Relaxed structures from a DFT study of Ru(EtCp)2 adsorbed on diamond(100)-(2×1), with one H on each dimer atom

They can include metastable forms and reference structures, such as a clean host or a free molecule. Learned potentials proposed many of the starting structures, and made any amorphous part.

A slab (C142H50Ru), relaxed in r2SCAN+rVV10 with the first 64 atoms held:
193
Lattice="10.0616 0 0 0 10.0616 0 0 0 32" pbc="T T F"
H 0 0.053 5.001
H 2.515 0.054 5
H 5.031 0.055 5
H 7.546 0.054 5
H 0 2.539 5.028
H 2.516 2.54 5.028
H 5.031 2.541 5.029
H 7.546 2.54 5.028
H 0 5.085 5
H 2.516 5.085 5
H 5.031 5.085 5.001
H 7.546 5.085 5
H 0 7.57 5.028
H 2.517 7.57 5.029
H 5.031 7.57 5.028
H 7.545 7.57 5.029
C 0 0.473 6.012
C 2.515 0.473 6.011
C 5.031 0.474 6.012
C 7.546 0.473 6.011
C 0 2.096 6.029
C 2.515 2.097 6.029
C 5.031 2.097 6.03
C 7.546 2.097 6.029
C 0 5.504 6.012
C 2.515 5.504 6.012
C 5.031 5.504 6.012
C 7.546 5.504 6.012
C 0 7.127 6.03
C 2.516 7.127 6.03
C 5.031 7.127 6.029
C 7.546 7.127 6.03
C 1.258 0.11 6.818
C 3.773 0.11 6.818
C 6.288 0.11 6.818
C 8.804 0.11 6.818
C 1.258 2.446 6.843
C 3.773 2.446 6.844
C 6.289 2.446 6.844
C 8.804 2.446 6.843
C 1.258 5.141 6.818
C 3.773 5.141 6.819
C 6.288 5.141 6.819
C 8.804 5.141 6.818
C 1.258 7.477 6.843
C 3.774 7.477 6.843
C 6.288 7.477 6.843
C 8.804 7.477 6.843
C 1.258 3.808 7.638
C 3.773 3.808 7.638
C 6.289 3.808 7.638
C 8.804 3.808 7.638
C 1.258 8.839 7.638
C 3.773 8.839 7.638
C 6.288 8.839 7.638
C 8.804 8.839 7.638
C 1.258 1.258 7.823
C 3.773 1.258 7.823
C 6.288 1.258 7.823
C 8.804 1.258 7.823
C 1.258 6.289 7.823
C 3.773 6.289 7.824
C 6.288 6.289 7.824
C 8.804 6.289 7.823
C 0 3.809 8.564
C 2.515 3.809 8.563
C 5.031 3.808 8.564
C 7.546 3.809 8.564
C 0 8.839 8.563
C 2.515 8.839 8.563
C 5.031 8.84 8.563
C 7.546 8.839 8.563
C 0 1.261 8.675
C 2.515 1.261 8.675
C 5.031 1.261 8.675
C 7.546 1.261 8.675
C 0 6.292 8.675
C 2.515 6.292 8.675
C 5.031 6.292 8.675
C 7.546 6.292 8.675
C 0 2.556 9.457
C 2.515 2.555 9.457
C 5.031 2.555 9.457
C 7.546 2.556 9.457
C 0 7.586 9.457
C 2.515 7.587 9.456
C 5.031 7.587 9.456
C 7.546 7.586 9.456
C 0 0.008 9.568
C 2.515 0.009 9.568
C 5.031 0.009 9.568
C 7.546 0.009 9.568
C 0 5.039 9.57
C 2.515 5.039 9.569
C 5.031 5.039 9.569
C 7.546 5.039 9.57
C 1.258 2.558 10.308
C 3.773 2.558 10.308
C 6.288 2.558 10.308
C 8.804 2.558 10.309
C 1.258 7.589 10.308
C 3.772 7.59 10.307
C 6.289 7.59 10.307
C 8.804 7.589 10.309
C 1.258 0.009 10.494
C 3.773 0.009 10.493
C 6.289 0.009 10.493
C 8.804 0.009 10.493
C 1.258 5.04 10.495
C 3.773 5.04 10.495
C 6.288 5.04 10.495
C 8.804 5.04 10.496
C 1.258 1.37 11.289
C 3.773 1.37 11.289
C 6.288 1.37 11.289
C 8.804 1.37 11.289
C 1.258 3.706 11.313
C 3.773 3.707 11.314
C 6.288 3.706 11.313
C 8.804 3.707 11.316
C 1.258 6.403 11.289
C 3.773 6.403 11.288
C 6.288 6.403 11.289
C 8.804 6.402 11.291
C 1.258 8.738 11.312
C 3.772 8.739 11.311
C 6.289 8.739 11.31
C 8.804 8.738 11.312
C 0.001 1.72 12.102
C 2.516 1.72 12.103
C 5.031 1.72 12.102
C 7.546 1.72 12.103
C 0.002 3.342 12.12
C 2.516 3.344 12.121
C 5.031 3.342 12.119
C 7.545 3.342 12.122
C 0.001 6.754 12.102
C 2.516 6.753 12.102
C 5.03 6.757 12.099
C 7.544 6.755 12.105
C 0 8.376 12.119
C 2.516 8.376 12.119
C 5.031 8.378 12.115
C 7.546 8.377 12.118
H 0.001 1.279 13.105
H 2.516 1.279 13.106
H 5.031 1.279 13.105
H 7.545 1.279 13.105
H 0.013 3.753 13.133
H 2.514 3.763 13.133
H 5.031 3.755 13.132
H 7.533 3.756 13.136
H 0.009 6.316 13.105
H 2.519 6.309 13.104
H 5.027 6.322 13.102
H 7.535 6.317 13.109
H 0.001 8.797 13.13
H 2.516 8.797 13.13
H 5.03 8.801 13.124
H 7.546 8.801 13.129
H 8.844 5.023 14.38
H 5.235 5.158 14.76
H 6.204 7.757 14.922
H 1.272 7.126 14.986
H 8.881 7.666 15.063
H 3.715 7.939 15.17
C 8.95 4.926 15.449
H 4.478 9.521 15.376
H 1.023 8.784 15.544
H 8.691 2.725 15.787
C 5.365 5.255 15.827
C 0.855 7.733 15.792
C 4.387 8.52 15.805
C 5.751 7.838 15.916
C 9.429 7.436 15.983
C 8.865 3.71 16.195
C 9.19 6.008 16.354
C 5.652 6.476 16.522
H 6.428 8.453 16.517
H 5.08 3.157 16.555
H 1.417 7.504 16.7
C 5.284 4.194 16.778
Ru 7.284 5.073 16.836
H 9.02 8.086 16.762
H 3.917 8.613 16.787
C 9.056 4.034 17.573
C 9.257 5.445 17.67
C 5.736 6.152 17.915
C 5.515 4.749 18.073
H 9.052 3.335 18.396
H 9.434 6 18.58
H 5.937 6.856 18.709
H 5.518 4.206 19.005

A slab (C142H50Ru), relaxed in r2SCAN+rVV10 with the first 64 atoms held:
193
Lattice="10.0616 0 0 0 10.0616 0 0 0 32" pbc="T T F"
H 0 0.053 5.001
H 2.515 0.054 5
H 5.031 0.055 5
H 7.546 0.054 5
H 0 2.539 5.028
H 2.516 2.54 5.028
H 5.031 2.541 5.029
H 7.546 2.54 5.028
H 0 5.085 5
H 2.516 5.085 5
H 5.031 5.085 5.001
H 7.546 5.085 5
H 0 7.57 5.028
H 2.517 7.57 5.029
H 5.031 7.57 5.028
H 7.545 7.57 5.029
C 0 0.473 6.012
C 2.515 0.473 6.011
C 5.031 0.474 6.012
C 7.546 0.473 6.011
C 0 2.096 6.029
C 2.515 2.097 6.029
C 5.031 2.097 6.03
C 7.546 2.097 6.029
C 0 5.504 6.012
C 2.515 5.504 6.012
C 5.031 5.504 6.012
C 7.546 5.504 6.012
C 0 7.127 6.03
C 2.516 7.127 6.03
C 5.031 7.127 6.029
C 7.546 7.127 6.03
C 1.258 0.11 6.818
C 3.773 0.11 6.818
C 6.288 0.11 6.818
C 8.804 0.11 6.818
C 1.258 2.446 6.843
C 3.773 2.446 6.844
C 6.289 2.446 6.844
C 8.804 2.446 6.843
C 1.258 5.141 6.818
C 3.773 5.141 6.819
C 6.288 5.141 6.819
C 8.804 5.141 6.818
C 1.258 7.477 6.843
C 3.774 7.477 6.843
C 6.288 7.477 6.843
C 8.804 7.477 6.843
C 1.258 3.808 7.638
C 3.773 3.808 7.638
C 6.289 3.808 7.638
C 8.804 3.808 7.638
C 1.258 8.839 7.638
C 3.773 8.839 7.638
C 6.288 8.839 7.638
C 8.804 8.839 7.638
C 1.258 1.258 7.823
C 3.773 1.258 7.823
C 6.288 1.258 7.823
C 8.804 1.258 7.823
C 1.258 6.289 7.823
C 3.773 6.289 7.824
C 6.288 6.289 7.824
C 8.804 6.289 7.823
C 0 3.809 8.563
C 2.516 3.808 8.563
C 5.031 3.809 8.563
C 7.546 3.809 8.563
C 0 8.839 8.563
C 2.515 8.839 8.564
C 5.031 8.839 8.564
C 7.546 8.839 8.563
C 0 1.261 8.675
C 2.515 1.261 8.675
C 5.031 1.261 8.675
C 7.546 1.261 8.675
C 0 6.292 8.675
C 2.515 6.292 8.675
C 5.031 6.292 8.675
C 7.546 6.292 8.675
C 0 2.556 9.456
C 2.516 2.555 9.457
C 5.031 2.556 9.456
C 7.546 2.556 9.456
C 0 7.587 9.457
C 2.515 7.587 9.457
C 5.031 7.586 9.457
C 7.546 7.587 9.457
C 0 0.008 9.569
C 2.515 0.008 9.569
C 5.031 0.008 9.569
C 7.546 0.008 9.569
C 0 5.039 9.568
C 2.516 5.039 9.568
C 5.031 5.039 9.569
C 7.546 5.039 9.568
C 1.258 2.558 10.308
C 3.773 2.558 10.308
C 6.288 2.558 10.308
C 8.804 2.559 10.306
C 1.258 7.589 10.309
C 3.773 7.589 10.309
C 6.289 7.589 10.309
C 8.803 7.589 10.308
C 1.258 0.009 10.495
C 3.773 0.009 10.494
C 6.289 0.009 10.494
C 8.804 0.009 10.494
C 1.258 5.04 10.493
C 3.773 5.04 10.494
C 6.288 5.04 10.494
C 8.803 5.04 10.493
C 1.258 1.372 11.291
C 3.773 1.371 11.289
C 6.289 1.371 11.289
C 8.804 1.373 11.287
C 1.258 3.707 11.311
C 3.773 3.707 11.313
C 6.288 3.707 11.312
C 8.804 3.708 11.311
C 1.258 6.401 11.289
C 3.773 6.401 11.29
C 6.289 6.402 11.29
C 8.803 6.401 11.288
C 1.258 8.737 11.315
C 3.773 8.737 11.313
C 6.288 8.738 11.314
C 8.804 8.737 11.313
C 2.517 1.723 12.102
C 5.031 1.721 12.102
C 7.547 1.721 12.101
C 10.06 1.724 12.103
C 0 3.347 12.116
C 2.515 3.345 12.119
C 5.031 3.344 12.12
C 7.546 3.345 12.118
C -0.001 6.75 12.101
C 2.515 6.751 12.102
C 5.031 6.752 12.104
C 7.547 6.752 12.103
C 2.517 8.373 12.12
C 5.031 8.375 12.121
C 7.546 8.375 12.12
C 10.06 8.372 12.119
H 2.522 1.288 13.105
H 5.03 1.277 13.104
H 7.549 1.276 13.1
H 10.053 1.295 13.11
H 0.003 3.771 13.124
H 2.514 3.761 13.132
H 5.032 3.764 13.132
H 7.542 3.771 13.127
H 2.515 6.31 13.105
H 5.031 6.311 13.106
H 7.549 6.311 13.106
H 10.058 6.307 13.103
H 2.526 8.785 13.133
H 5.03 8.795 13.133
H 7.546 8.796 13.132
H 10.053 8.786 13.132
H 1.24 0.038 14.355
H 8.789 2.744 14.743
H 6.505 1.949 15.201
H 0.934 4.21 15.264
H 0.712 7.072 15.306
H 9.057 8.911 15.324
C 1.444 0.12 15.411
H 7.51 0.508 15.37
H 3.276 1.413 15.481
C 9.2 2.944 15.721
C 6.791 1.147 15.886
H 9.224 6.5 15.94
C 2.523 0.842 16.006
C 0.311 3.716 15.994
H 5.898 0.554 16.096
C 10.059 7.179 16.126
C 9.588 8.63 16.239
C 0.67 9.568 16.447
Ru 0.632 1.68 16.693
C 8.663 2.473 16.962
H 0.494 6.856 17.043
H 8.871 8.728 17.06
C 7.389 1.71 17.168
C 2.423 0.68 17.422
C 0.506 3.729 17.409
H 6.659 2.377 17.642
C 1.286 9.918 17.692
H 7.568 0.903 17.886
H 1.304 4.23 17.934
C 9.52 2.96 18.002
H 3.088 1.106 18.157
H 0.944 9.609 18.669
H 9.384 2.782 19.058

A slab (C142H50Ru), relaxed in r2SCAN+rVV10 with the first 64 atoms held:
193
Lattice="10.0616 0 0 0 10.0616 0 0 0 32" pbc="T T F"
H 0 0.053 5.001
H 2.515 0.054 5
H 5.031 0.055 5
H 7.546 0.054 5
H 0 2.539 5.028
H 2.516 2.54 5.028
H 5.031 2.541 5.029
H 7.546 2.54 5.028
H 0 5.085 5
H 2.516 5.085 5
H 5.031 5.085 5.001
H 7.546 5.085 5
H 0 7.57 5.028
H 2.517 7.57 5.029
H 5.031 7.57 5.028
H 7.545 7.57 5.029
C 0 0.473 6.012
C 2.515 0.473 6.011
C 5.031 0.474 6.012
C 7.546 0.473 6.011
C 0 2.096 6.029
C 2.515 2.097 6.029
C 5.031 2.097 6.03
C 7.546 2.097 6.029
C 0 5.504 6.012
C 2.515 5.504 6.012
C 5.031 5.504 6.012
C 7.546 5.504 6.012
C 0 7.127 6.03
C 2.516 7.127 6.03
C 5.031 7.127 6.029
C 7.546 7.127 6.03
C 1.258 0.11 6.818
C 3.773 0.11 6.818
C 6.288 0.11 6.818
C 8.804 0.11 6.818
C 1.258 2.446 6.843
C 3.773 2.446 6.844
C 6.289 2.446 6.844
C 8.804 2.446 6.843
C 1.258 5.141 6.818
C 3.773 5.141 6.819
C 6.288 5.141 6.819
C 8.804 5.141 6.818
C 1.258 7.477 6.843
C 3.774 7.477 6.843
C 6.288 7.477 6.843
C 8.804 7.477 6.843
C 1.258 3.808 7.638
C 3.773 3.808 7.638
C 6.289 3.808 7.638
C 8.804 3.808 7.638
C 1.258 8.839 7.638
C 3.773 8.839 7.638
C 6.288 8.839 7.638
C 8.804 8.839 7.638
C 1.258 1.258 7.823
C 3.773 1.258 7.823
C 6.288 1.258 7.823
C 8.804 1.258 7.823
C 1.258 6.289 7.823
C 3.773 6.289 7.824
C 6.288 6.289 7.824
C 8.804 6.289 7.823
C 0 3.808 8.563
C 2.515 3.809 8.564
C 5.031 3.809 8.564
C 7.546 3.809 8.564
C 0 8.839 8.563
C 2.515 8.839 8.563
C 5.031 8.839 8.563
C 7.546 8.839 8.563
C 0 1.261 8.674
C 2.515 1.261 8.675
C 5.031 1.261 8.675
C 7.546 1.261 8.675
C 0 6.292 8.675
C 2.515 6.292 8.675
C 5.031 6.292 8.676
C 7.546 6.292 8.675
C 0 2.555 9.457
C 2.515 2.555 9.457
C 5.031 2.556 9.457
C 7.546 2.556 9.457
C 0 7.586 9.456
C 2.515 7.586 9.456
C 5.031 7.586 9.457
C 7.546 7.587 9.457
C 0 0.009 9.568
C 2.515 0.009 9.568
C 5.031 0.009 9.568
C 7.546 0.009 9.568
C 0 5.039 9.569
C 2.515 5.039 9.569
C 5.031 5.039 9.57
C 7.546 5.04 9.57
C 1.258 2.558 10.309
C 3.773 2.558 10.308
C 6.289 2.558 10.308
C 8.805 2.558 10.308
C 1.257 7.589 10.308
C 3.772 7.589 10.307
C 6.289 7.589 10.309
C 8.805 7.589 10.307
C 1.258 0.009 10.493
C 3.773 0.009 10.492
C 6.289 0.01 10.493
C 8.805 0.009 10.493
C 1.258 5.04 10.495
C 3.773 5.04 10.495
C 6.289 5.04 10.496
C 8.804 5.04 10.495
C 1.258 1.371 11.29
C 3.773 1.37 11.289
C 6.289 1.371 11.288
C 8.805 1.37 11.289
C 1.258 3.707 11.314
C 3.773 3.706 11.313
C 6.289 3.706 11.315
C 8.805 3.706 11.313
C 1.258 6.402 11.29
C 3.773 6.403 11.29
C 6.289 6.403 11.293
C 8.804 6.403 11.289
C 1.258 8.738 11.312
C 3.772 8.738 11.309
C 6.288 8.74 11.312
C 8.805 8.739 11.311
C 0 1.721 12.103
C 2.516 1.721 12.103
C 5.031 1.72 12.102
C 7.547 1.72 12.102
C 0 3.344 12.12
C 2.516 3.344 12.12
C 5.03 3.342 12.12
C 7.548 3.342 12.12
C 0 6.753 12.103
C 2.515 6.754 12.102
C 5.029 6.757 12.104
C 7.548 6.756 12.104
C 0 8.376 12.119
C 2.515 8.377 12.117
C 5.028 8.379 12.115
C 7.548 8.378 12.117
H 0 1.28 13.106
H 2.515 1.28 13.106
H 5.033 1.276 13.103
H 7.545 1.28 13.106
H 2.517 3.763 13.132
H 5.026 3.759 13.131
H 7.556 3.752 13.133
H 10.06 3.762 13.132
H -0.001 6.313 13.106
H 2.514 6.312 13.105
H 5.024 6.326 13.112
H 7.556 6.328 13.111
H -0.001 8.797 13.13
H 2.516 8.801 13.125
H 5.016 8.806 13.121
H 7.558 8.8 13.126
H 6.364 5.088 14.396
H 6.201 8.702 14.812
H 4.421 2.517 15.05
H 3.634 7.637 14.95
H 3.396 0.062 15.189
H 3.757 4.949 15.172
H 1.829 9.325 15.377
C 6.506 4.983 15.46
H 2.756 2.696 15.616
H 8.705 5.333 15.722
C 2.821 9.44 15.819
C 3.801 2.899 15.864
C 3.534 8.091 15.941
C 6.102 8.559 15.876
C 4.042 4.396 16.075
C 7.743 5.115 16.162
C 5.469 4.693 16.402
H 2.928 7.403 16.539
C 4.887 8.224 16.56
H 8.185 8.902 16.624
H 4.055 2.334 16.763
C 7.154 8.663 16.835
H 2.707 9.911 16.797
H 3.399 4.763 16.88
Ru 6.342 6.634 16.863
C 7.479 4.902 17.55
C 6.081 4.642 17.696
C 5.204 8.133 17.954
C 6.598 8.398 18.124
H 8.206 4.931 18.346
H 5.568 4.437 18.624
H 4.502 7.899 18.741
H 7.136 8.401 19.06
